Relaxed structures from a DFT study of Al on Hf's site in a stack of monoclinic HfO2(010) between Mo(110) electrodes

They can include metastable forms and reference structures, such as a clean host or a free molecule. Learned potentials proposed many of the starting structures, and made any amorphous part.

A periodic cell (AlHf55Mo75O112), relaxed in r2SCAN:
243
Lattice="10.59 0 0 -1.6816 10.0883 0 0.6864 0.2743 29.7696" pbc="T T T"
Mo 1.248 3.592 0.026
Mo 6.81 7.619 0.014
Mo 9.142 2.891 0.055
Mo 1.399 6.312 0.112
Mo 1.684 8.895 0.065
Mo 9.002 0.204 0.163
Mo 6.686 5.007 0.155
Mo 4.96 0.582 2.13
Mo 5.17 3.26 2.148
Mo 2.739 5.291 2.146
Mo 7.613 1.233 2.166
Mo -0.199 1.914 2.234
Mo 2.465 2.592 2.191
Mo 7.918 3.954 2.18
Mo -0.027 4.596 2.199
Mo 5.403 5.936 2.178
Mo 8.161 6.675 2.205
Mo 0.255 7.258 2.199
Mo 3.022 7.98 2.151
Mo 5.705 8.646 2.167
Mo 8.445 9.336 2.202
Mo 0.546 9.987 2.176
Mo 8.865 0.236 4.415
Mo 0.992 0.909 4.399
Mo 3.706 1.589 4.37
Mo 6.416 2.264 4.373
Mo 9.115 2.929 4.409
Mo 1.249 3.602 4.39
Mo 3.955 4.278 4.37
Mo 6.664 4.957 4.403
Mo 9.378 5.61 4.428
Mo 1.494 6.272 4.38
Mo 4.218 6.965 4.379
Mo 6.937 7.633 4.382
Mo -0.951 8.31 4.436
Mo 1.767 8.977 4.36
Mo 4.471 9.655 4.395
Mo 2.964 7.946 6.535
Mo 4.94 0.549 6.579
Mo 7.652 1.256 6.586
Mo 10.352 1.904 6.629
Mo 2.518 2.606 6.573
Mo 5.197 3.27 6.595
Mo 7.901 3.944 6.642
Mo 0.016 4.615 6.618
Mo 2.716 5.28 6.575
Mo 5.46 5.973 6.612
Mo 0.288 7.317 6.607
Mo 5.688 8.643 6.637
Mo 8.4 9.307 6.645
Mo 0.549 10.014 6.61
Mo 8.118 6.618 6.696
Mo 1.105 0.908 8.694
Mo 6.353 2.246 8.691
Mo 9.165 2.852 8.744
Mo 4.031 7.027 8.654
Mo 1.779 8.948 8.7
Mo 8.767 0.189 8.809
Mo 1.372 3.54 8.753
Mo 3.918 4.342 8.798
Mo 9.496 5.607 8.764
Mo -0.942 8.308 8.809
Mo 4.54 9.704 8.775
Mo 3.798 1.67 8.854
Mo 6.419 5.032 8.91
Mo 1.402 6.166 8.941
Mo 7.017 7.63 8.939
O 3.472 8.557 10.254
O 6.79 3.483 10.389
O 9.384 4.21 10.368
O 0.444 9.164 10.37
O 9.051 1.457 10.523
O 6.708 6.268 10.685
O 3.568 1.429 10.843
O 1.453 6.467 10.969
Hf -0.004 2.647 11.334
Hf 4.998 7.414 11.293
Hf 5.215 2.541 11.431
Hf -0.328 7.409 11.418
Hf 2.646 4.921 11.643
Hf 2.093 9.724 11.748
Hf 7.887 4.745 11.753
Hf 7.447 9.896 11.802
O 5.524 0.741 12.306
O 0.253 0.841 12.3
O 4.422 5.836 12.334
O 9.642 5.83 12.439
O 1.327 3.542 12.624
O 6.03 8.518 12.674
O 3.951 3.453 12.832
O 8.668 8.466 12.774
O 9.249 3.391 12.857
O 6.584 3.46 12.876
O 3.364 8.402 12.913
O 0.73 8.464 12.853
O 8.128 0.828 13.234
O 2.896 0.764 13.307
O 7.14 5.868 13.294
O 1.933 5.823 13.381
Hf 0.147 4.855 13.924
Hf -0.561 9.846 13.899
Hf 4.691 9.817 13.892
Hf 5.387 4.857 13.968
Hf 7.272 7.601 14.341
Hf 2.789 2.523 14.353
Hf 8.019 2.573 14.355
Hf 2.013 7.598 14.383
O 1.008 1.528 14.918
O 6.295 1.481 14.969
O 0.148 6.595 14.97
O 5.436 6.635 14.951
O 8.677 9.007 15.322
O 1.529 3.93 15.423
O 4.187 3.908 15.389
O 9.467 3.967 15.365
O 3.393 9.016 15.383
O 6.044 8.996 15.434
O 6.803 3.95 15.488
O 0.737 8.993 15.479
O 8.108 6.572 15.842
O 3.681 1.514 15.884
O 8.933 1.547 15.852
O 2.847 6.523 15.855
Hf 0.115 2.575 16.475
Hf -0.724 7.638 16.493
Hf 5.438 2.466 16.566
Hf 4.564 7.656 16.571
Hf 2.847 4.805 16.922
Hf 8.118 4.829 16.933
Hf 7.238 9.899 16.945
Hf 2.03 9.841 16.99
O 10.716 0.827 17.533
O 4.61 5.847 17.552
O 9.884 5.877 17.553
O 5.486 0.73 17.692
O 1.414 3.428 17.94
O 3.071 8.305 17.902
O 6.718 3.441 17.984
O 9.363 3.442 18.019
O 0.509 8.502 17.986
O 8.45 8.495 18
O 5.75 8.59 18.039
O 4.078 3.421 18.052
O 2.776 0.833 18.446
O 7.225 5.902 18.418
O 8.078 0.837 18.47
O 1.968 5.835 18.455
Hf 5.491 4.841 19.075
Hf 0.202 4.85 19.063
Hf -0.671 9.904 19.061
Al 4.817 10.061 19.16
Hf 2.777 2.583 19.51
Hf 8.084 2.587 19.511
Hf 1.95 7.636 19.475
Hf 7.174 7.665 19.489
O 1.015 1.564 20.13
O 0.169 6.598 20.127
O 5.463 6.596 20.148
O 6.352 1.518 20.164
O 3.414 9.062 20.404
O 9.504 3.996 20.527
O 8.64 9.026 20.511
O 1.572 3.989 20.63
O 4.214 3.99 20.56
O 6.862 3.983 20.62
O 0.71 9.027 20.623
O 5.983 9.079 20.62
O 3.67 1.575 21.042
O 8.989 1.569 21.025
O 2.815 6.629 21.046
O 8.095 6.611 21.015
Hf 5.466 2.58 21.629
Hf -0.722 7.643 21.627
Hf 4.57 7.687 21.608
Hf 0.155 2.617 21.652
Hf 2.022 9.885 22.037
Hf 2.889 4.877 22.101
Hf 8.148 4.861 22.073
Hf 7.286 9.898 22.057
O 10.768 0.835 22.68
O 5.462 0.85 22.725
O 4.645 5.899 22.728
O 9.924 5.881 22.687
O 9.396 3.448 23.139
O 1.481 3.49 23.138
O 6.76 3.456 23.123
O 0.552 8.518 23.132
O 4.12 3.478 23.25
O 3.196 8.515 23.193
O 5.835 8.504 23.157
O 8.486 8.492 23.167
O 2.886 0.795 23.648
O 8.104 0.804 23.609
O 2.022 5.907 23.682
O 7.292 5.889 23.666
Hf 0.215 4.892 24.212
Hf -0.7 9.906 24.214
Hf 4.597 9.911 24.236
Hf 5.53 4.853 24.25
Hf 2.853 2.566 24.647
Hf 8.171 2.575 24.63
Hf 1.854 7.683 24.675
Hf 7.186 7.674 24.663
O 1.091 1.602 25.164
O 0.096 6.66 25.241
O 5.409 6.606 25.346
O 6.419 1.513 25.351
O 9.541 4.011 25.572
O 8.527 9.079 25.641
O 3.238 9.068 25.745
O 6.947 3.901 25.776
O 4.328 4.048 25.828
O 1.629 3.939 25.898
O 0.57 8.998 25.865
O 5.88 9.001 25.884
O 9.251 1.506 26.083
O 3.89 1.687 26.23
O 2.695 6.668 26.32
O 7.999 6.695 26.297
Hf 4.454 7.673 26.78
Hf 9.741 7.694 26.843
Hf 0.347 2.571 26.87
Hf 5.704 2.581 26.953
Hf 8.299 4.84 27.142
Hf 2.979 4.869 27.167
Hf 7.015 10.065 27.195
Hf 1.571 10.162 27.211
O 1.512 1.038 27.605
O 10.046 5.839 27.627
O 7.209 1.317 27.907
O 9.352 3.27 27.925
O 4.541 6.009 28.053
O 6.658 4.106 28.289
O 8.527 9.067 28.307
O 4.959 0.322 28.386
Mo 5.046 9.984 29.55
Mo 1.721 1.291 29.633
Mo 10.07 6.017 29.616
Mo 7.191 2.489 29.741
Mo 4.582 4.481 29.652
Mo 4.999 7.295 29.709
Mo -0.28 8.579 29.7
Mo 4.354 1.878 29.765

A periodic cell (Hf56Mo75O112), relaxed in HSE06:
243
Lattice="10.59 0 0 -1.6816 10.0883 0 0.6864 0.2743 29.7696" pbc="T T T"
Mo 3.653 1.613 0.023
Mo 6.479 2.222 0.009
Mo 9.132 2.868 0.075
Mo 1.244 3.571 0.073
Mo 6.807 7.628 0.052
Mo 1.677 8.888 0.115
Mo 9.004 0.204 0.195
Mo 6.682 4.998 0.182
Mo 1.371 6.324 0.164
Mo 4.955 0.574 2.152
Mo 7.6 1.227 2.178
Mo 2.46 2.576 2.213
Mo 5.159 3.255 2.163
Mo 7.914 3.952 2.182
Mo -0.036 4.583 2.214
Mo 2.728 5.285 2.17
Mo 5.398 5.928 2.188
Mo 8.153 6.675 2.222
Mo 0.245 7.242 2.219
Mo 3.021 7.971 2.165
Mo 5.702 8.642 2.186
Mo 8.433 9.336 2.218
Mo 0.54 9.979 2.193
Mo -0.207 1.907 2.252
Mo 8.861 0.226 4.421
Mo 0.991 0.902 4.397
Mo 3.7 1.582 4.376
Mo 6.418 2.259 4.374
Mo 9.107 2.917 4.41
Mo 1.244 3.594 4.396
Mo 3.949 4.268 4.37
Mo 6.658 4.948 4.399
Mo 9.373 5.595 4.425
Mo 1.494 6.26 4.382
Mo 4.216 6.957 4.38
Mo 6.932 7.626 4.377
Mo -0.953 8.307 4.443
Mo 1.763 8.968 4.359
Mo 4.468 9.645 4.4
Mo 2.96 7.934 6.524
Mo 4.947 0.538 6.564
Mo 7.648 1.245 6.58
Mo 10.351 1.895 6.622
Mo 2.522 2.598 6.567
Mo 5.199 3.256 6.586
Mo 7.904 3.932 6.622
Mo 0.017 4.607 6.601
Mo 2.716 5.273 6.561
Mo 5.462 5.96 6.592
Mo 0.287 7.31 6.59
Mo 5.685 8.632 6.625
Mo 8.404 9.307 6.631
Mo 0.551 10.011 6.607
Mo 8.124 6.606 6.677
Mo 4.02 7.022 8.623
Mo 1.132 0.884 8.681
Mo 6.343 2.243 8.661
Mo 9.172 2.845 8.71
Mo 1.387 3.521 8.714
Mo 9.509 5.59 8.723
Mo 1.789 8.935 8.688
Mo 4.526 9.684 8.74
Mo 8.767 0.185 8.767
Mo 3.812 1.661 8.829
Mo 3.925 4.345 8.767
Mo -0.923 8.287 8.758
Mo 6.434 5.017 8.868
Mo 1.404 6.159 8.902
Mo 7.02 7.616 8.868
O 3.491 8.525 10.224
O 6.803 3.493 10.345
O 9.392 4.204 10.339
O 0.417 9.199 10.318
O 9.061 1.472 10.48
O 6.735 6.252 10.623
O 3.569 1.466 10.816
O 1.453 6.468 10.935
Hf 5.08 7.402 11.192
Hf 0.01 2.664 11.273
Hf 5.218 2.569 11.374
Hf -0.298 7.414 11.355
Hf 2.664 4.948 11.583
Hf 7.907 4.757 11.704
Hf 2.097 9.762 11.703
Hf 7.429 9.925 11.762
O 5.51 0.776 12.284
O 0.23 0.866 12.276
O 4.418 5.894 12.307
O 9.641 5.864 12.413
O 1.328 3.572 12.6
O 6.007 8.544 12.642
O 9.256 3.424 12.839
O 3.963 3.495 12.8
O 6.592 3.494 12.837
O 0.715 8.494 12.814
O 8.639 8.51 12.776
O 3.312 8.487 12.946
O 8.109 0.856 13.205
O 7.126 5.904 13.242
O 2.863 0.802 13.262
O 1.939 5.845 13.369
Hf 0.145 4.877 13.884
Hf 5.384 4.888 13.887
Hf -0.572 9.879 13.85
Hf 4.68 9.854 13.858
Hf 2.757 2.568 14.288
Hf 8.025 2.591 14.322
Hf 1.999 7.622 14.345
Hf 7.283 7.628 14.295
O 6.287 1.527 14.936
O 0.996 1.56 14.885
O 0.147 6.615 14.948
O 5.438 6.649 14.923
O 4.17 3.972 15.348
O 8.692 9.019 15.323
O 1.523 3.955 15.419
O 9.47 3.981 15.351
O 0.737 9.021 15.448
O 3.404 9.034 15.416
O 6.056 9.016 15.39
O 6.805 3.984 15.454
O 3.647 1.57 15.838
O 8.954 1.557 15.825
O 8.113 6.598 15.828
O 2.826 6.603 15.901
Hf 0.121 2.591 16.456
Hf 5.413 2.586 16.473
Hf -0.704 7.641 16.478
Hf 4.594 7.632 16.497
Hf 2.835 4.835 16.915
Hf 8.128 4.846 16.908
Hf 2.017 9.894 16.913
Hf 7.31 9.896 16.89
O 10.751 0.837 17.521
O 4.608 5.867 17.55
O 5.441 0.855 17.566
O 9.889 5.886 17.551
O 1.414 3.462 17.942
O 5.878 8.514 17.942
O 4.065 3.461 18.041
O 6.711 3.457 17.957
O 9.36 3.457 18.012
O 0.587 8.505 17.957
O 8.519 8.509 18.015
O 3.233 8.513 18.062
O 2.804 0.84 18.439
O 8.093 0.834 18.42
O 1.964 5.878 18.449
O 7.243 5.886 18.428
Hf 5.495 4.847 19.079
Hf 0.201 4.854 19.066
Hf -0.635 9.897 19.061
Hf 4.656 9.893 19.079
Hf 2.784 2.585 19.517
Hf 8.085 2.585 19.496
Hf 1.942 7.628 19.52
Hf 7.234 7.629 19.502
O 1.032 1.555 20.13
O 0.184 6.6 20.144
O 6.334 1.546 20.163
O 5.475 6.599 20.152
O 9.507 3.976 20.523
O 8.664 9.011 20.52
O 1.572 3.977 20.636
O 4.219 3.974 20.57
O 6.865 3.973 20.628
O 0.719 9.018 20.638
O 3.373 9.016 20.568
O 6.014 9.007 20.64
O 8.989 1.547 21.004
O 8.124 6.59 21.024
O 3.677 1.561 21.05
O 2.829 6.594 21.06
Hf 0.151 2.602 21.661
Hf 5.452 2.591 21.676
Hf -0.717 7.638 21.665
Hf 4.585 7.619 21.695
Hf 8.152 4.843 22.1
Hf 2.876 4.85 22.132
Hf 2.011 9.886 22.107
Hf 7.301 9.892 22.081
O 10.76 0.827 22.7
O 9.92 5.869 22.713
O 5.454 0.848 22.758
O 4.642 5.866 22.761
O 9.393 3.435 23.146
O 1.475 3.483 23.149
O 6.759 3.451 23.144
O 0.555 8.519 23.158
O 3.2 8.506 23.247
O 5.838 8.499 23.188
O 8.489 8.489 23.18
O 4.118 3.466 23.277
O 8.104 0.796 23.618
O 2.876 0.795 23.686
O 2.017 5.897 23.692
O 7.285 5.882 23.672
Hf 0.221 4.882 24.243
Hf 5.548 4.831 24.308
Hf -0.695 9.903 24.256
Hf 4.606 9.904 24.282
Hf 2.861 2.561 24.706
Hf 8.184 2.554 24.672
Hf 1.867 7.663 24.73
Hf 7.197 7.659 24.704
O 1.097 1.597 25.195
O 0.118 6.644 25.279
O 6.447 1.502 25.393
O 5.434 6.588 25.378
O 9.547 3.99 25.588
O 8.546 9.054 25.66
O 6.953 3.89 25.797
O 3.262 9.04 25.787
O 1.645 3.919 25.93
O 4.328 4.026 25.86
O 0.585 8.99 25.894
O 5.894 8.981 25.915
O 9.253 1.488 26.124
O 3.912 1.655 26.251
O 2.728 6.637 26.333
O 8.023 6.676 26.305
Hf 4.468 7.648 26.828
Hf 0.361 2.549 26.921
Hf 9.746 7.687 26.884
Hf 5.709 2.577 27.011
Hf 8.313 4.828 27.18
Hf 2.983 4.85 27.231
Hf 6.986 10.069 27.261
Hf 1.576 10.152 27.27
O 1.523 1.019 27.639
O 10.045 5.834 27.663
O 7.19 1.308 27.96
O 9.377 3.274 27.95
O 4.545 5.984 28.096
O 6.69 4.086 28.311
O 8.513 9.089 28.356
O 4.955 0.306 28.456
Mo 10.054 6.036 29.635
Mo 5.019 9.983 29.594
Mo 1.72 1.288 29.661
Mo 4.554 4.488 29.708
Mo -0.305 8.557 29.719
Mo 4.997 7.291 29.755

A periodic cell (AlHf55Mo75O112), relaxed in HSE06:
243
Lattice="10.59 0 0 -1.6816 10.0883 0 0.6864 0.2743 29.7696" pbc="T T T"
Mo 3.653 1.609 0.024
Mo 6.472 2.224 -0.001
Mo 6.798 7.631 0.049
Mo 9.127 2.862 0.071
Mo 1.252 3.572 0.078
Mo 1.659 8.888 0.116
Mo 8.995 0.208 0.197
Mo 6.677 4.997 0.176
Mo 1.362 6.325 0.166
Mo 4.946 0.575 2.149
Mo 7.592 1.228 2.177
Mo 2.452 2.575 2.212
Mo 5.152 3.255 2.159
Mo 7.905 3.951 2.179
Mo -0.044 4.582 2.213
Mo 2.723 5.287 2.17
Mo 5.391 5.927 2.185
Mo 8.145 6.674 2.223
Mo 0.236 7.24 2.221
Mo 3.013 7.971 2.166
Mo 5.694 8.642 2.184
Mo 8.426 9.336 2.217
Mo 0.532 9.977 2.193
Mo -0.213 1.907 2.253
Mo 8.853 0.226 4.422
Mo 0.98 0.9 4.4
Mo 3.691 1.581 4.377
Mo 6.408 2.258 4.374
Mo 9.098 2.917 4.411
Mo 1.236 3.593 4.398
Mo 3.941 4.266 4.369
Mo 6.65 4.947 4.4
Mo 9.362 5.593 4.428
Mo 1.486 6.259 4.382
Mo 4.208 6.958 4.38
Mo 6.925 7.625 4.377
Mo -0.962 8.304 4.447
Mo 1.754 8.966 4.359
Mo 4.459 9.645 4.402
Mo 2.952 7.931 6.527
Mo 4.935 0.536 6.568
Mo 7.639 1.245 6.582
Mo 10.34 1.891 6.624
Mo 2.509 2.597 6.568
Mo 5.191 3.253 6.588
Mo 7.896 3.928 6.63
Mo 0.009 4.605 6.603
Mo 2.709 5.271 6.561
Mo 5.454 5.958 6.595
Mo 0.278 7.307 6.591
Mo 5.676 8.631 6.626
Mo 8.391 9.302 6.639
Mo 0.543 10.01 6.614
Mo 8.11 6.6 6.688
Mo 4.014 7.022 8.627
Mo 1.125 0.879 8.686
Mo 6.328 2.246 8.669
Mo 9.167 2.839 8.715
Mo 1.369 3.517 8.711
Mo 9.501 5.591 8.732
Mo 1.772 8.917 8.689
Mo 4.52 9.685 8.739
Mo 8.754 0.178 8.77
Mo 3.803 1.667 8.841
Mo 3.912 4.348 8.76
Mo -0.928 8.281 8.762
Mo 6.394 5.02 8.893
Mo 1.39 6.147 8.92
Mo 7.005 7.614 8.886
O 3.481 8.523 10.209
O 9.363 4.201 10.334
O 0.407 9.184 10.318
O 6.778 3.492 10.358
O 9.064 1.45 10.478
O 6.711 6.255 10.635
O 3.566 1.446 10.818
O 1.437 6.463 10.934
Hf 5.035 7.397 11.238
Hf -0.016 2.658 11.305
Hf 5.209 2.553 11.406
Hf -0.325 7.412 11.39
Hf 2.645 4.936 11.623
Hf 7.887 4.745 11.733
Hf 2.089 9.746 11.727
Hf 7.432 9.911 11.783
O 5.503 0.76 12.299
O 0.223 0.865 12.299
O 4.414 5.86 12.321
O 9.634 5.843 12.417
O 1.311 3.567 12.593
O 6.012 8.527 12.652
O 9.237 3.407 12.837
O 3.943 3.472 12.815
O 0.717 8.48 12.821
O 8.652 8.49 12.758
O 6.578 3.476 12.855
O 3.33 8.445 12.911
O 8.107 0.838 13.211
O 2.876 0.777 13.277
O 7.121 5.886 13.257
O 1.918 5.841 13.352
Hf 0.147 4.867 13.906
Hf 4.681 9.826 13.875
Hf -0.569 9.857 13.88
Hf 5.386 4.87 13.95
Hf 2.792 2.526 14.344
Hf 8.016 2.576 14.344
Hf 7.266 7.607 14.328
Hf 2.006 7.609 14.369
O 1.021 1.531 14.917
O 6.303 1.486 14.966
O 0.155 6.601 14.962
O 5.449 6.636 14.953
O 8.678 9.005 15.311
O 1.534 3.932 15.407
O 4.192 3.91 15.378
O 9.473 3.966 15.353
O 3.395 9.016 15.381
O 6.044 8.999 15.422
O 6.809 3.951 15.474
O 0.737 8.996 15.463
O 8.946 1.551 15.834
O 2.859 6.529 15.833
O 8.121 6.574 15.819
O 3.693 1.518 15.867
Hf 0.117 2.58 16.468
Hf -0.725 7.643 16.484
Hf 5.439 2.476 16.558
Hf 4.562 7.662 16.565
Hf 2.852 4.817 16.913
Hf 8.123 4.838 16.924
Hf 7.24 9.907 16.937
Hf 2.032 9.847 16.98
O 10.708 0.838 17.538
O 4.6 5.857 17.558
O 9.876 5.887 17.556
O 5.48 0.741 17.688
O 1.417 3.443 17.934
O 3.071 8.319 17.897
O 4.081 3.434 18.047
O 6.721 3.453 17.979
O 9.365 3.456 18.014
O 0.51 8.515 17.978
O 8.451 8.508 17.995
O 5.752 8.603 18.035
O 2.773 0.843 18.434
O 1.962 5.846 18.442
O 7.218 5.912 18.404
O 8.072 0.846 18.458
Hf 0.209 4.859 19.06
Hf 5.499 4.851 19.073
Hf -0.662 9.913 19.058
Al 4.819 10.071 19.144
Hf 2.786 2.586 19.509
Hf 8.09 2.588 19.508
Hf 1.96 7.639 19.477
Hf 7.182 7.669 19.49
O 1.037 1.565 20.14
O 0.191 6.599 20.138
O 6.37 1.517 20.17
O 5.486 6.595 20.16
O 3.429 9.057 20.41
O 9.517 3.994 20.529
O 8.657 9.025 20.513
O 1.584 3.986 20.634
O 4.228 3.987 20.565
O 6.873 3.978 20.622
O 0.726 9.025 20.627
O 6.006 9.069 20.63
O 3.693 1.577 21.036
O 9.01 1.571 21.018
O 2.84 6.629 21.039
O 8.122 6.611 21.006
Hf 5.477 2.579 21.633
Hf -0.71 7.646 21.632
Hf 4.583 7.691 21.615
Hf 0.165 2.619 21.657
Hf 2.036 9.892 22.044
Hf 2.902 4.883 22.106
Hf 8.16 4.866 22.075
Hf 7.301 9.905 22.062
O 10.769 0.844 22.699
O 5.464 0.86 22.746
O 4.646 5.907 22.743
O 9.923 5.891 22.707
O 6.771 3.465 23.13
O 9.406 3.461 23.145
O 0.565 8.523 23.145
O 1.49 3.501 23.151
O 3.207 8.527 23.199
O 5.845 8.516 23.174
O 8.498 8.504 23.173
O 4.129 3.49 23.264
O 2.885 0.803 23.645
O 8.112 0.812 23.614
O 2.021 5.915 23.68
O 7.291 5.899 23.66
Hf 0.228 4.9 24.22
Hf -0.683 9.909 24.224
Hf 5.547 4.859 24.258
Hf 4.616 9.916 24.251
Hf 8.189 2.575 24.642
Hf 2.866 2.564 24.663
Hf 1.876 7.686 24.69
Hf 7.204 7.677 24.678
O 1.115 1.596 25.188
O 0.13 6.659 25.275
O 6.457 1.513 25.381
O 5.442 6.602 25.369
O 9.568 3.999 25.585
O 8.558 9.065 25.656
O 6.968 3.904 25.781
O 3.277 9.044 25.754
O 1.659 3.922 25.927
O 4.35 4.044 25.853
O 0.6 9.003 25.886
O 5.905 8.995 25.91
O 9.26 1.503 26.117
O 3.924 1.67 26.233
O 2.737 6.652 26.319
O 8.035 6.686 26.292
Hf 4.48 7.657 26.802
Hf 0.364 2.56 26.893
Hf 9.758 7.694 26.855
Hf 5.724 2.599 26.968
Hf 8.324 4.835 27.155
Hf 2.998 4.868 27.196
Hf 6.997 10.082 27.24
Hf 1.58 10.178 27.246
O 1.525 1.033 27.639
O 10.047 5.848 27.666
O 9.392 3.286 27.948
O 7.183 1.303 27.955
O 4.546 5.997 28.093
O 6.713 4.086 28.295
O 8.508 9.098 28.36
O 4.945 0.291 28.457
Mo 10.045 6.041 29.633
Mo 5.014 9.981 29.589
Mo 1.719 1.295 29.658
Mo 4.535 4.492 29.707
Mo -0.318 8.564 29.722
Mo 4.992 7.294 29.751
